Relaxed crystal structures

Lu3Rh9Sn3Si2 (P-62m), relaxed in r2SCAN:
{"group": "P-62m", "cell": {"a": 9.672, "c": 3.466}, "sites": [["Lu", "3f", 0.4006, 0, 0], ["Rh", "3g", 0.1668, 0, 0.5], ["Rh", "6k", 0.1838, 0.7011, 0.5], ["Sn", "3f", 0.7606, 0, 0], ["Si", "2c", "1/3", "2/3", 0]]}

TaRhSi (P-62m), relaxed in r2SCAN:
{"group": "P-62m", "cell": {"a": 6.371, "c": 3.731}, "sites": [["Ta", "3g", 0.5849, 0, 0.5], ["Rh", "3f", 0.2558, 0, 0], ["Si", "2c", "1/3", "2/3", 0], ["Si", "1b", 0, 0, 0.5]]}

Ta3Os3SiB2 (P-62m), relaxed in r2SCAN:
{"group": "P-62m", "cell": {"a": 6.195, "c": 3.606}, "sites": [["Ta", "3g", 0.5665, 0, 0.5], ["Os", "3f", 0.2591, 0, 0], ["B", "2c", "1/3", "2/3", 0], ["Si", "1b", 0, 0, 0.5]]}

Ta3Os9Si3B2 (P-62m), relaxed in r2SCAN:
{"group": "P-62m", "cell": {"a": 9.361, "c": 2.972}, "sites": [["Ta", "3f", 0.4129, 0, 0], ["Os", "3g", 0.1734, 0, 0.5], ["Os", "6k", 0.1806, 0.7031, 0.5], ["Si", "3f", 0.7635, 0, 0], ["B", "2c", "1/3", "2/3", 0]]}

TaOs3SiB (P-62m), relaxed in r2SCAN:
{"group": "P-62m", "cell": {"a": 9.456, "c": 2.961}, "sites": [["Ta", "3f", 0.419, 0, 0], ["Os", "3g", 0.1719, 0, 0.5], ["Os", "6k", 0.1826, 0.7048, 0.5], ["Si", "3f", 0.753, 0, 0], ["B", "2c", "1/3", "2/3", 0], ["B", "1a", 0, 0, 0]]}

Os7Si3B5 (P-62m), relaxed in r2SCAN:
{"group": "P-62m", "cell": {"a": 8.209, "c": 2.869}, "sites": [["Os", "1b", 0, 0, 0.5], ["Os", "6k", 0.4282, 0.194, 0.5], ["Si", "3f", 0.5382, 0, 0], ["B", "3f", 0.2031, 0, 0], ["B", "2c", "1/3", "2/3", 0]]}

Ta3Os3SiB2 (P-62m), relaxed in r2SCAN:
{"group": "P-62m", "cell": {"a": 8.909, "c": 3.438}, "sites": [["Ta", "3g", 0.1878, 0, 0.5], ["Ta", "3g", 0.5951, 0, 0.5], ["Os", "6j", 0.8157, 0.2751, 0], ["Si", "2d", "1/3", "2/3", 0.5], ["B", "3f", 0.7932, 0, 0], ["B", "1a", 0, 0, 0]]}

TiOs3SiB (P-62m), relaxed in r2SCAN:
{"group": "P-62m", "cell": {"a": 9.389, "c": 2.953}, "sites": [["Ti", "3f", 0.4215, 0, 0], ["Os", "3g", 0.1734, 0, 0.5], ["Os", "6k", 0.1834, 0.705, 0.5], ["Si", "3f", 0.7516, 0, 0], ["B", "2c", "1/3", "2/3", 0], ["B", "1a", 0, 0, 0]]}
